Relaxed structures: Fm-3m Al(100) on P41212 MgAs4(101)

12 cells of Al(100) on 1 of MgAs4(101), with [011] along [010]; the film is strained by −0.8% and −4.0% in the plane and +2.8% along its normal. The learned potential PET-MAD placed the film on the substrate, for up to three pairs of terminations. DFT then relaxed up to 6 Å on each side of the interface, with the rest of the substrate held and the rest of the film rigid, and the same atoms of each slab alone.

The interface (72 Al, 80 As and 20 Mg atoms), relaxed in r2SCAN+rVV10:
172
Lattice="5.4005 0 0 0 16.7407 0 0 0 50.4" pbc="T T F"
As 5.225 2.978 6.705
Mg 0.984 0.729 6.99
As 3.163 6.896 7.437
As 4.896 15.334 7.491
Mg 1.516 4.723 7.722
As 0.354 9.462 7.906
As 3.266 0.215 8.258
As 5.265 11.658 8.389
As 1.867 12.971 8.831
As 4.599 2.192 8.935
As 4.891 6.103 8.947
As 2.426 8.657 8.948
As 2.619 3.394 9.664
As 0.437 14.798 9.677
As 0.49 7.893 10.257
As 2.222 16.315 10.361
Mg 4.312 10.128 10.582
As 3.618 5.212 10.853
As 2.816 12.314 10.962
Mg 1.041 1.891 11.155
Mg 3.815 14.707 11.825
As 0.124 4.321 12.013
As 0.946 11.466 12.243
Mg 1.634 6.549 12.412
As 4.862 0.358 12.665
As 3.238 8.728 12.665
As 3.061 1.871 13.279
As 5.277 13.215 13.55
As 2.34 10.503 14.044
As 1.754 14.674 14.003
As 4.455 3.734 14.117
As 5.04 7.905 14.075
As 2.577 5.192 14.569
As 0.361 16.536 14.841
As 2.162 1.309 15.455
As 0.538 9.679 15.455
Mg 4.334 11.858 15.708
As 3.646 6.942 15.876
As 2.824 14.087 16.106
Mg 1.066 3.671 16.245
Mg 3.766 16.479 16.986
As 0.124 6.063 17.125
As 0.946 13.208 17.355
Mg 1.634 8.292 17.523
As 4.862 2.1 17.776
As 3.238 10.47 17.777
As 3.061 3.614 18.391
As 5.277 14.957 18.662
As 1.754 16.416 19.115
As 4.455 5.476 19.229
As 5.04 9.647 19.187
As 2.34 12.245 19.156
As 2.577 6.935 19.681
As 0.361 1.537 19.952
As 2.162 3.051 20.567
As 0.538 11.422 20.566
Mg 4.334 13.6 20.82
As 3.646 8.684 20.988
As 2.824 15.829 21.218
Mg 1.066 5.413 21.357
Mg 3.766 1.48 22.098
As 0.124 7.805 22.237
As 0.946 14.95 22.467
Mg 1.634 10.034 22.635
As 4.862 3.843 22.888
As 3.238 12.213 22.889
As 3.061 5.356 23.503
As 5.277 16.699 23.774
As 1.754 1.417 24.226
As 4.455 7.218 24.34
As 5.04 11.389 24.299
As 2.34 13.987 24.268
As 2.577 8.677 24.793
As 0.361 3.28 25.064
As 2.162 4.793 25.678
As 0.538 13.164 25.678
Mg 4.334 15.342 25.931
As 3.646 10.426 26.1
As 2.826 0.795 26.309
Mg 1.056 7.207 26.436
Mg 3.746 3.198 27.115
As 0.11 9.582 27.396
As 0.968 16.617 27.543
As 4.782 5.633 27.808
Mg 1.634 11.758 27.806
As 3.357 13.861 28.04
As 3.075 7.235 28.499
As 5.249 1.663 28.742
As 1.723 3.116 29.213
As 2.336 15.621 29.358
As 4.519 8.937 29.539
As 5.071 13.012 29.562
As 0.395 5.07 29.916
As 2.537 10.299 30.108
As 2.114 6.629 30.69
Mg 4.262 0.257 30.759
As 0.518 14.902 30.906
As 3.392 12.279 31.333
As 2.639 2.287 31.382
Mg 3.69 4.689 31.399
Al 2.022 8.912 32.31
Al 1.734 14.33 33.153
Al 1.916 0.399 33.436
Al 4.73 8.728 33.351
Al 4.547 11.508 33.403
Al 1.822 3.344 33.529
Al 1.955 6.137 33.529
Al 1.785 11.507 33.509
Al 4.406 14.415 33.472
Al 4.626 0.433 33.63
Al 4.688 5.988 33.648
Al 4.596 3.212 33.662
Al 3.182 10.132 35.409
Al 0.482 12.991 35.43
Al 3.174 12.966 35.442
Al 3.214 1.823 35.535
Al 3.257 7.433 35.518
Al 0.586 7.47 35.543
Al 0.492 10.184 35.515
Al 0.54 15.714 35.497
Al 0.556 1.803 35.564
Al 0.552 4.646 35.643
Al 3.235 4.627 35.59
Al 3.2 15.745 35.555
Al 4.559 11.602 37.51
Al 1.865 0.402 37.591
Al 4.569 0.417 37.588
Al 1.89 3.213 37.612
Al 4.577 3.208 37.611
Al 1.893 6.049 37.614
Al 4.584 6.032 37.598
Al 1.884 8.822 37.581
Al 4.578 8.815 37.595
Al 1.868 11.586 37.565
Al 1.867 14.351 37.569
Al 4.574 14.369 37.575
Al 0.527 1.826 39.638
Al 3.228 1.826 39.638
Al 0.527 4.616 39.638
Al 3.228 4.616 39.638
Al 0.527 7.406 39.638
Al 3.228 7.406 39.638
Al 0.527 10.197 39.638
Al 3.228 10.197 39.638
Al 0.527 12.987 39.638
Al 3.228 12.987 39.638
Al 0.527 15.777 39.638
Al 3.228 15.777 39.638
Al 1.875 0.431 41.696
Al 4.575 0.431 41.696
Al 1.875 3.221 41.696
Al 4.575 3.221 41.696
Al 1.875 6.011 41.696
Al 4.575 6.011 41.696
Al 1.875 8.801 41.696
Al 4.575 8.801 41.696
Al 1.875 11.591 41.696
Al 4.575 11.591 41.696
Al 1.875 14.382 41.696
Al 4.575 14.382 41.696
Al 0.525 1.824 43.761
Al 3.226 1.824 43.761
Al 0.525 4.614 43.761
Al 3.226 4.614 43.761
Al 0.525 7.404 43.761
Al 3.226 7.404 43.761
Al 0.525 10.194 43.761
Al 3.226 10.194 43.761
Al 0.525 12.984 43.761
Al 3.226 12.984 43.761
Al 0.525 15.774 43.761
Al 3.226 15.774 43.761

The slab of P41212 MgAs4(101) alone (80 As and 20 Mg atoms), relaxed in r2SCAN+rVV10:
100
Lattice="5.4005 0 0 0 16.7407 0 0 0 38.4" pbc="T T F"
As 5.225 2.978 6.741
Mg 0.984 0.729 7.027
As 3.163 6.896 7.473
As 4.896 15.334 7.527
Mg 1.516 4.723 7.758
As 0.354 9.462 7.942
As 3.266 0.215 8.295
As 5.265 11.658 8.425
As 1.867 12.971 8.867
As 4.599 2.192 8.971
As 4.891 6.103 8.983
As 2.426 8.657 8.984
As 2.619 3.394 9.7
As 0.437 14.798 9.713
As 0.49 7.893 10.293
As 2.222 16.315 10.397
Mg 4.312 10.128 10.618
As 3.618 5.212 10.889
As 2.816 12.314 10.998
Mg 1.041 1.891 11.191
Mg 3.815 14.707 11.861
As 0.124 4.321 12.05
As 0.946 11.466 12.28
Mg 1.634 6.549 12.448
As 4.862 0.358 12.701
As 3.238 8.728 12.701
As 3.061 1.871 13.315
As 5.277 13.215 13.587
As 1.754 14.674 14.039
As 5.04 7.905 14.112
As 2.34 10.503 14.08
As 4.455 3.734 14.153
As 2.577 5.192 14.605
As 0.361 16.536 14.877
As 2.162 1.309 15.491
As 0.538 9.679 15.491
Mg 4.334 11.858 15.744
As 3.646 6.942 15.912
As 2.824 14.087 16.142
Mg 1.066 3.671 16.282
Mg 3.766 16.479 17.022
As 0.124 6.063 17.161
As 0.946 13.208 17.392
Mg 1.634 8.292 17.56
As 4.862 2.1 17.813
As 3.238 10.47 17.813
As 3.061 3.614 18.427
As 5.277 14.957 18.698
As 5.04 9.647 19.223
As 2.34 12.245 19.192
As 1.754 16.416 19.151
As 4.455 5.476 19.265
As 2.577 6.935 19.717
As 0.361 1.537 19.989
As 2.162 3.051 20.603
As 0.538 11.422 20.603
Mg 4.334 13.6 20.856
As 3.646 8.684 21.024
As 2.824 15.829 21.254
Mg 1.066 5.413 21.393
Mg 3.766 1.48 22.134
As 0.124 7.805 22.273
As 0.946 14.95 22.503
Mg 1.634 10.034 22.671
As 4.862 3.843 22.924
As 3.238 12.213 22.925
As 3.061 5.356 23.539
As 5.277 16.699 23.81
As 1.754 1.417 24.263
As 5.04 11.389 24.335
As 2.34 13.987 24.304
As 4.455 7.218 24.377
As 2.577 8.677 24.829
As 0.361 3.28 25.101
As 2.162 4.793 25.715
As 0.538 13.164 25.715
Mg 4.334 15.342 25.968
As 3.646 10.426 26.136
As 2.837 0.797 26.346
Mg 1.122 7.167 26.567
Mg 3.748 3.243 27.202
As 0.104 9.547 27.414
As 0.927 16.669 27.527
Mg 1.621 11.711 27.779
As 4.927 5.555 28.035
As 3.176 13.957 28.174
As 5.313 1.745 28.709
As 3.14 7.075 28.721
As 1.889 2.938 29.438
As 2.206 15.803 29.445
As 5.173 13.273 29.476
As 4.533 8.938 29.557
As 2.537 10.246 30.032
As 0.591 4.932 30.133
As 3.1 12.466 30.468
Mg 4.22 0.48 30.708
As 2.228 6.544 30.911
As 0.47 15.032 30.983
Mg 3.736 4.419 31.425
As 2.478 2.202 31.687

The strained slab of Fm-3m Al(100) alone (72 Al atoms), relaxed in r2SCAN+rVV10:
72
Lattice="5.4005 0 0 0 16.7407 0 0 0 24" pbc="T T F"
Al 1.856 0.425 6.854
Al 4.557 0.425 6.854
Al 1.856 3.215 6.854
Al 4.557 3.215 6.854
Al 1.856 6.005 6.854
Al 4.557 6.005 6.854
Al 1.856 8.795 6.854
Al 4.557 8.795 6.854
Al 1.856 11.585 6.854
Al 4.557 11.585 6.854
Al 1.856 14.375 6.854
Al 4.557 14.375 6.854
Al 0.505 1.821 8.919
Al 3.205 1.821 8.919
Al 0.505 4.611 8.919
Al 3.205 4.611 8.919
Al 0.505 7.401 8.919
Al 3.205 7.401 8.919
Al 0.505 10.191 8.919
Al 3.205 10.191 8.919
Al 0.505 12.982 8.919
Al 3.205 12.982 8.919
Al 0.505 15.772 8.919
Al 3.205 15.772 8.919
Al 1.856 0.426 10.977
Al 4.556 0.426 10.977
Al 1.856 3.216 10.977
Al 4.556 3.216 10.977
Al 1.856 6.006 10.977
Al 4.556 6.006 10.977
Al 1.856 8.796 10.977
Al 4.556 8.796 10.977
Al 1.856 11.586 10.977
Al 4.556 11.586 10.977
Al 1.856 14.376 10.977
Al 4.556 14.376 10.977
Al 0.508 1.82 13.024
Al 3.208 1.82 13.024
Al 0.508 4.61 13.024
Al 3.208 4.61 13.024
Al 0.508 7.401 13.024
Al 3.208 7.401 13.024
Al 0.508 10.191 13.024
Al 3.208 10.191 13.024
Al 0.508 12.981 13.024
Al 3.208 12.981 13.024
Al 0.508 15.771 13.024
Al 3.208 15.771 13.024
Al 1.855 0.425 15.081
Al 4.555 0.425 15.081
Al 1.855 3.215 15.081
Al 4.555 3.215 15.081
Al 1.855 6.005 15.081
Al 4.555 6.005 15.081
Al 1.855 8.796 15.081
Al 4.555 8.796 15.081
Al 1.855 11.586 15.081
Al 4.555 11.586 15.081
Al 1.855 14.376 15.081
Al 4.555 14.376 15.081
Al 0.506 1.818 17.146
Al 3.206 1.818 17.146
Al 0.506 4.608 17.146
Al 3.206 4.608 17.146
Al 0.506 7.398 17.146
Al 3.206 7.398 17.146
Al 0.506 10.188 17.146
Al 3.206 10.188 17.146
Al 0.506 12.979 17.146
Al 3.206 12.979 17.146
Al 0.506 15.769 17.146
Al 3.206 15.769 17.146

The interface (72 Al, 80 As and 20 Mg atoms), relaxed in r2SCAN+rVV10:
172
Lattice="5.4005 0 0 0 16.7407 0 0 0 50.4" pbc="T T F"
As 3.872 11.186 6.614
As 1.795 9.969 7.206
Mg 3.457 13.554 7.473
As 3.459 7.028 7.562
As 4.967 15.616 7.675
As 3.13 0.375 8.287
Mg 1.839 5.092 8.268
As 0.054 11.122 8.558
As 4.634 2.116 9.047
As 2.585 8.676 9.127
As 1.461 13.088 9.102
As 5.028 6.156 9.18
As 2.719 3.311 9.84
As 0.229 14.995 9.931
As 0.662 7.936 10.452
As 2.185 16.362 10.46
Mg 4.372 10.046 10.819
As 3.651 5.218 11.007
As 2.756 12.34 11.046
Mg 0.918 1.871 11.222
Mg 3.713 14.766 12.03
As 0.124 4.321 12.181
As 0.946 11.466 12.412
Mg 1.634 6.549 12.58
As 4.862 0.358 12.833
As 3.238 8.728 12.833
As 3.061 1.871 13.447
As 5.277 13.215 13.718
As 5.04 7.905 14.243
As 2.34 10.503 14.212
As 1.754 14.674 14.171
As 4.455 3.734 14.285
As 2.577 5.192 14.737
As 0.361 16.536 15.009
As 2.162 1.309 15.623
As 0.538 9.679 15.623
Mg 4.334 11.858 15.876
As 3.646 6.942 16.044
As 2.824 14.087 16.274
Mg 1.066 3.671 16.413
Mg 3.766 16.479 17.154
As 0.124 6.063 17.293
As 0.946 13.208 17.523
Mg 1.634 8.292 17.691
As 4.862 2.1 17.945
As 3.238 10.47 17.945
As 3.061 3.614 18.559
As 5.277 14.957 18.83
As 2.34 12.245 19.324
As 1.754 16.416 19.283
As 4.455 5.476 19.397
As 5.04 9.647 19.355
As 2.577 6.935 19.849
As 0.361 1.537 20.12
As 2.162 3.051 20.735
As 0.538 11.422 20.735
Mg 4.334 13.6 20.988
As 3.646 8.684 21.156
As 2.824 15.829 21.386
Mg 1.066 5.413 21.525
Mg 3.766 1.48 22.266
As 0.124 7.805 22.405
As 0.946 14.95 22.635
Mg 1.634 10.034 22.803
As 4.862 3.843 23.056
As 3.238 12.213 23.056
As 3.061 5.356 23.67
As 5.277 16.699 23.942
As 1.754 1.417 24.394
As 2.34 13.987 24.436
As 4.455 7.218 24.508
As 5.04 11.389 24.467
As 2.577 8.677 24.961
As 0.361 3.28 25.232
As 2.162 4.793 25.846
As 0.538 13.164 25.846
Mg 4.334 15.342 26.099
As 3.646 10.426 26.268
As 2.806 0.856 26.514
Mg 1.066 7.109 26.629
As 0.15 9.514 27.442
Mg 3.683 3.235 27.493
Mg 1.645 11.758 27.833
As 0.909 16.738 27.753
As 3.196 13.995 28.055
As 4.955 5.492 28.269
As 3.133 6.975 28.788
As 5.269 1.736 29.086
As 5.041 13.161 29.358
As 4.482 8.898 29.51
As 2.318 15.728 29.488
As 1.79 2.965 29.949
As 2.596 10.338 29.913
As 0.432 4.951 30.54
Mg 4.224 0.267 31.003
As 0.571 14.853 30.975
As 2.36 6.378 31.101
As 3.587 12.229 31.096
Mg 1.004 8.754 31.395
As 0.414 11.477 32.058
Al 1.712 2.292 32.44
Al 1.978 13.714 32.941
Al 5.272 4.522 33.289
Al 2.241 16.512 33.36
Al 4.497 1.844 33.478
Al 2.59 4.627 33.483
Al 4.878 15.774 33.597
Al 4.892 7.325 33.656
Al 2.209 7.44 33.678
Al 4.682 13.018 33.744
Al 4.851 10.059 33.822
Al 2.226 10.189 33.827
Al 0.918 3.175 35.517
Al 0.845 14.398 35.54
Al 0.812 0.464 35.592
Al 0.874 5.94 35.58
Al 3.502 0.493 35.65
Al 3.602 3.242 35.652
Al 3.576 5.994 35.658
Al 0.844 8.751 35.743
Al 0.834 11.624 35.714
Al 3.514 11.633 35.719
Al 3.476 14.464 35.653
Al 3.534 8.756 35.788
Al 2.197 1.845 37.686
Al 4.911 1.835 37.693
Al 2.191 4.603 37.695
Al 4.902 4.605 37.676
Al 2.199 7.379 37.734
Al 4.881 10.227 37.728
Al 2.177 13.028 37.715
Al 4.881 13.048 37.709
Al 2.159 15.807 37.687
Al 4.877 15.807 37.677
Al 4.911 7.377 37.755
Al 2.183 10.206 37.753
Al 0.841 0.444 39.768
Al 3.542 0.444 39.768
Al 0.841 3.234 39.768
Al 3.542 3.234 39.768
Al 0.841 6.024 39.768
Al 3.542 6.024 39.768
Al 0.841 8.815 39.768
Al 3.542 8.815 39.768
Al 0.841 11.605 39.768
Al 3.542 11.605 39.768
Al 0.841 14.395 39.768
Al 3.542 14.395 39.768
Al 2.189 1.839 41.825
Al 4.889 1.839 41.825
Al 2.189 4.629 41.825
Al 4.889 4.629 41.825
Al 2.189 7.419 41.825
Al 4.889 7.419 41.825
Al 2.189 10.209 41.825
Al 4.889 10.209 41.825
Al 2.189 13 41.825
Al 4.889 13 41.825
Al 2.189 15.79 41.825
Al 4.889 15.79 41.825
Al 0.839 0.442 43.89
Al 3.54 0.442 43.89
Al 0.839 3.232 43.89
Al 3.54 3.232 43.89
Al 0.839 6.022 43.89
Al 3.54 6.022 43.89
Al 0.839 8.812 43.89
Al 3.54 8.812 43.89
Al 0.839 11.602 43.89
Al 3.54 11.602 43.89
Al 0.839 14.393 43.89
Al 3.54 14.393 43.89

The slab of P41212 MgAs4(101) alone (80 As and 20 Mg atoms), relaxed in r2SCAN+rVV10:
100
Lattice="5.4005 0 0 0 16.7407 0 0 0 40.32" pbc="T T F"
As 3.872 11.186 7.435
As 1.795 9.969 8.027
Mg 3.457 13.554 8.293
As 3.459 7.028 8.383
As 4.967 15.616 8.496
As 3.13 0.375 9.108
Mg 1.839 5.092 9.089
As 0.054 11.122 9.379
As 4.634 2.116 9.868
As 2.585 8.676 9.948
As 1.461 13.088 9.923
As 5.028 6.156 10.001
As 2.719 3.311 10.661
As 0.229 14.995 10.752
As 0.662 7.936 11.273
As 2.185 16.362 11.281
Mg 4.372 10.046 11.64
As 3.651 5.218 11.828
As 2.756 12.34 11.867
Mg 0.918 1.871 12.043
Mg 3.713 14.766 12.851
As 0.124 4.321 13.002
As 0.946 11.466 13.232
Mg 1.634 6.549 13.401
As 4.862 0.358 13.654
As 3.238 8.728 13.654
As 3.061 1.871 14.268
As 5.277 13.215 14.54
As 2.34 10.503 15.033
As 1.754 14.674 14.992
As 4.455 3.734 15.106
As 5.04 7.905 15.064
As 2.577 5.192 15.558
As 0.361 16.536 15.83
As 2.162 1.309 16.444
As 0.538 9.679 16.444
Mg 4.334 11.858 16.697
As 3.646 6.942 16.865
As 2.824 14.087 17.095
Mg 1.066 3.671 17.234
Mg 3.766 16.479 17.975
As 0.124 6.063 18.114
As 0.946 13.208 18.344
Mg 1.634 8.292 18.512
As 4.862 2.1 18.765
As 3.238 10.47 18.766
As 3.061 3.614 19.38
As 5.277 14.957 19.651
As 2.34 12.245 20.145
As 1.754 16.416 20.104
As 4.455 5.476 20.218
As 5.04 9.647 20.176
As 2.577 6.935 20.67
As 0.361 1.537 20.942
As 2.162 3.051 21.556
As 0.538 11.422 21.555
Mg 4.334 13.6 21.809
As 3.646 8.684 21.977
As 2.824 15.829 22.207
Mg 1.066 5.413 22.346
Mg 3.766 1.48 23.087
As 0.124 7.805 23.226
As 0.946 14.95 23.456
Mg 1.634 10.034 23.624
As 4.862 3.843 23.877
As 3.238 12.213 23.878
As 3.061 5.356 24.491
As 5.277 16.699 24.763
As 1.754 1.417 25.215
As 4.455 7.218 25.329
As 5.04 11.389 25.288
As 2.34 13.987 25.257
As 2.577 8.677 25.782
As 0.361 3.28 26.053
As 2.162 4.793 26.667
As 0.538 13.164 26.667
Mg 4.334 15.342 26.921
As 3.646 10.426 27.089
As 2.899 0.842 27.275
Mg 1.02 7.123 27.479
Mg 3.605 3.278 28.32
As 0.067 9.556 28.45
As 1.003 16.701 28.468
Mg 1.682 11.843 28.686
As 4.93 5.541 29.091
As 3.376 13.952 29.082
As 0.058 1.829 29.648
As 2.936 6.854 29.602
As 2.348 15.743 30.335
As 4.177 8.8 30.375
As 5.321 13.236 30.397
As 1.97 3.016 30.525
As 2.759 10.763 30.948
Mg 4.552 0.083 31.254
As 0.457 4.782 31.264
As 2.333 6.266 31.877
Mg 0.745 8.277 32.027
As 0.78 14.877 31.953
As 4.521 11.905 32.285
As 1.186 10.678 32.859

The interface (72 Al, 80 As and 20 Mg atoms), relaxed in r2SCAN+rVV10:
172
Lattice="5.4005 0 0 0 16.7407 0 0 0 51.2" pbc="T T F"
As 2.727 11.037 6.531
Mg 4.22 9.069 7.253
As 1.197 9.936 7.989
Mg 3.658 12.963 8.095
As 3.239 6.933 8.427
As 4.88 15.348 8.4
As 3.118 0.174 9.021
As 5.343 11.444 9.415
As 5.087 6.097 9.796
As 2.398 8.735 9.828
As 1.705 12.967 9.925
As 4.491 1.956 9.96
As 2.69 3.366 10.34
As 0.285 14.821 10.62
As 0.562 7.895 11.174
As 2.109 16.323 11.18
Mg 4.353 10.052 11.476
As 3.65 5.179 11.61
As 2.854 12.335 11.944
Mg 1.023 1.908 11.978
Mg 3.733 14.776 12.726
As 0.124 4.321 12.877
As 0.946 11.466 13.107
Mg 1.634 6.549 13.276
As 4.862 0.358 13.529
As 3.238 8.728 13.529
As 3.061 1.871 14.143
As 5.277 13.215 14.414
As 5.04 7.905 14.939
As 2.34 10.503 14.908
As 1.754 14.674 14.867
As 4.455 3.734 14.981
As 2.577 5.192 15.433
As 0.361 16.536 15.704
As 2.162 1.309 16.319
As 0.538 9.679 16.319
Mg 4.334 11.858 16.572
As 3.646 6.942 16.74
As 2.824 14.087 16.97
Mg 1.066 3.671 17.109
Mg 3.766 16.479 17.85
As 0.124 6.063 17.989
As 0.946 13.208 18.219
Mg 1.634 8.292 18.387
As 4.862 2.1 18.64
As 3.238 10.47 18.64
As 3.061 3.614 19.255
As 5.277 14.957 19.526
As 2.34 12.245 20.02
As 1.754 16.416 19.979
As 4.455 5.476 20.092
As 5.04 9.647 20.051
As 2.577 6.935 20.545
As 0.361 1.537 20.816
As 2.162 3.051 21.43
As 0.538 11.422 21.43
Mg 4.334 13.6 21.684
As 3.646 8.684 21.852
As 2.824 15.829 22.082
Mg 1.066 5.413 22.221
Mg 3.766 1.48 22.962
As 0.124 7.805 23.101
As 0.946 14.95 23.331
Mg 1.634 10.034 23.499
As 4.862 3.843 23.752
As 3.238 12.213 23.752
As 3.061 5.356 24.366
As 5.277 16.699 24.638
As 1.754 1.417 25.09
As 2.34 13.987 25.132
As 4.455 7.218 25.204
As 5.04 11.389 25.163
As 2.577 8.677 25.657
As 0.361 3.28 25.928
As 2.162 4.793 26.542
As 0.538 13.164 26.542
Mg 4.334 15.342 26.795
As 3.646 10.426 26.964
As 2.792 0.858 27.199
Mg 1.069 7.099 27.315
As 0.16 9.51 28.136
Mg 3.764 3.202 28.16
As 0.835 0.09 28.405
Mg 1.632 11.763 28.52
As 3.035 14.051 28.787
As 5.029 5.45 29.021
As 3.213 6.949 29.502
As 5.187 1.689 29.892
As 4.977 13.278 29.996
As 4.558 8.877 30.232
As 2.219 15.869 30.203
As 1.782 2.891 30.62
As 2.65 10.295 30.581
As 0.493 4.888 31.298
As 0.064 15.272 31.349
As 3.704 12.119 31.742
As 2.383 6.384 31.755
Mg 1.153 8.719 32.128
Mg 1.942 13.949 32.527
As 0.426 11.414 32.649
Al 1.766 2.081 33.043
Al 4.536 1.736 34.038
Al 2.747 16.377 34.106
Al 0.24 4.296 34.187
Al 0.037 15.639 34.209
Al 2.824 7.026 34.322
Al 2.946 4.168 34.391
Al 0.1 7.14 34.488
Al 2.787 9.825 34.604
Al 0.058 9.894 34.61
Al 0.156 12.828 34.675
Al 2.877 12.666 34.773
Al 1.416 0.202 36.427
Al 4.126 0.246 36.415
Al 1.496 2.911 36.42
Al 1.47 5.672 36.402
Al 4.169 5.699 36.432
Al 4.21 2.961 36.497
Al 1.494 14.201 36.538
Al 4.17 14.252 36.515
Al 1.466 8.454 36.561
Al 4.144 8.464 36.571
Al 1.46 11.278 36.603
Al 4.182 11.291 36.625
Al 0.119 1.559 38.534
Al 2.817 1.569 38.516
Al 0.12 4.324 38.526
Al 2.812 4.336 38.534
Al 2.815 7.101 38.548
Al 0.116 7.08 38.58
Al 0.116 9.894 38.592
Al 2.816 9.906 38.608
Al 0.113 12.757 38.56
Al 2.813 12.755 38.573
Al 0.107 15.563 38.551
Al 2.813 15.554 38.555
Al 1.464 0.162 40.612
Al 4.164 0.162 40.612
Al 1.464 2.952 40.612
Al 4.164 2.952 40.612
Al 1.464 5.742 40.612
Al 4.164 5.742 40.612
Al 1.464 8.533 40.612
Al 4.164 8.533 40.612
Al 1.464 11.323 40.612
Al 4.164 11.323 40.612
Al 1.464 14.113 40.612
Al 4.164 14.113 40.612
Al 0.111 1.557 42.669
Al 2.811 1.557 42.669
Al 0.111 4.347 42.669
Al 2.811 4.347 42.669
Al 0.111 7.138 42.669
Al 2.811 7.138 42.669
Al 0.111 9.928 42.669
Al 2.811 9.928 42.669
Al 0.111 12.718 42.669
Al 2.811 12.718 42.669
Al 0.111 15.508 42.669
Al 2.811 15.508 42.669
Al 1.462 0.16 44.734
Al 4.162 0.16 44.734
Al 1.462 2.95 44.734
Al 4.162 2.95 44.734
Al 1.462 5.74 44.734
Al 4.162 5.74 44.734
Al 1.462 8.53 44.734
Al 4.162 8.53 44.734
Al 1.462 11.32 44.734
Al 4.162 11.32 44.734
Al 1.462 14.111 44.734
Al 4.162 14.111 44.734

The slab of P41212 MgAs4(101) alone (80 As and 20 Mg atoms), relaxed in r2SCAN+rVV10:
100
Lattice="5.4005 0 0 0 16.7407 0 0 0 40.32" pbc="T T F"
As 2.727 11.037 6.657
Mg 4.22 9.069 7.379
As 1.197 9.936 8.115
Mg 3.658 12.963 8.221
As 4.88 15.348 8.526
As 3.239 6.933 8.553
As 3.118 0.174 9.146
As 5.343 11.444 9.541
As 5.087 6.097 9.921
As 2.398 8.735 9.954
As 4.491 1.956 10.086
As 1.705 12.967 10.05
As 2.69 3.366 10.466
As 0.285 14.821 10.746
As 0.562 7.895 11.3
As 2.109 16.323 11.305
Mg 4.353 10.052 11.602
As 3.65 5.179 11.735
Mg 1.023 1.908 12.104
As 2.854 12.335 12.07
Mg 3.733 14.776 12.852
As 0.124 4.321 13.003
As 0.946 11.466 13.233
Mg 1.634 6.549 13.401
As 4.862 0.358 13.655
As 3.238 8.728 13.655
As 3.061 1.871 14.269
As 5.277 13.215 14.54
As 2.34 10.503 15.034
As 1.754 14.674 14.993
As 4.455 3.734 15.106
As 5.04 7.905 15.065
As 2.577 5.192 15.559
As 0.361 16.536 15.83
As 2.162 1.309 16.445
As 0.538 9.679 16.444
Mg 4.334 11.858 16.698
As 3.646 6.942 16.866
As 2.824 14.087 17.096
Mg 1.066 3.671 17.235
Mg 3.766 16.479 17.976
As 0.124 6.063 18.115
As 0.946 13.208 18.345
Mg 1.634 8.292 18.513
As 4.862 2.1 18.766
As 3.238 10.47 18.766
As 3.061 3.614 19.38
As 5.277 14.957 19.652
As 2.34 12.245 20.146
As 1.754 16.416 20.104
As 4.455 5.476 20.218
As 5.04 9.647 20.177
As 2.577 6.935 20.671
As 0.361 1.537 20.942
As 2.162 3.051 21.556
As 0.538 11.422 21.556
Mg 4.334 13.6 21.809
As 3.646 8.684 21.978
As 2.824 15.829 22.208
Mg 1.066 5.413 22.347
Mg 3.766 1.48 23.087
As 0.124 7.805 23.227
As 0.946 14.95 23.457
Mg 1.634 10.034 23.625
As 4.862 3.843 23.878
As 3.238 12.213 23.878
As 3.061 5.356 24.492
As 5.277 16.699 24.764
As 1.754 1.417 25.216
As 4.455 7.218 25.33
As 5.04 11.389 25.289
As 2.34 13.987 25.258
As 2.577 8.677 25.782
As 0.361 3.28 26.054
As 2.162 4.793 26.668
As 0.538 13.164 26.668
Mg 4.334 15.342 26.921
As 3.646 10.426 27.089
As 2.844 0.827 27.337
Mg 1.028 7.126 27.463
Mg 3.784 3.244 28.173
As 0.142 9.54 28.276
As 0.989 16.658 28.611
Mg 1.641 11.822 28.732
As 4.799 5.564 29.034
As 3.248 13.979 29.029
As 2.964 7.074 29.636
As 5.36 1.646 30.031
As 1.577 3.265 29.998
As 4.417 8.916 30.313
As 5.085 13.142 30.39
As 2.384 15.752 30.449
As 2.639 10.429 30.792
As 0.332 4.989 31.231
As 2.164 6.506 31.845
As 0.489 14.945 31.797
Mg 0.97 8.945 32.199
As 3.874 11.952 32.226
Mg 1.506 12.818 32.98
As 5.38 10.873 33.736
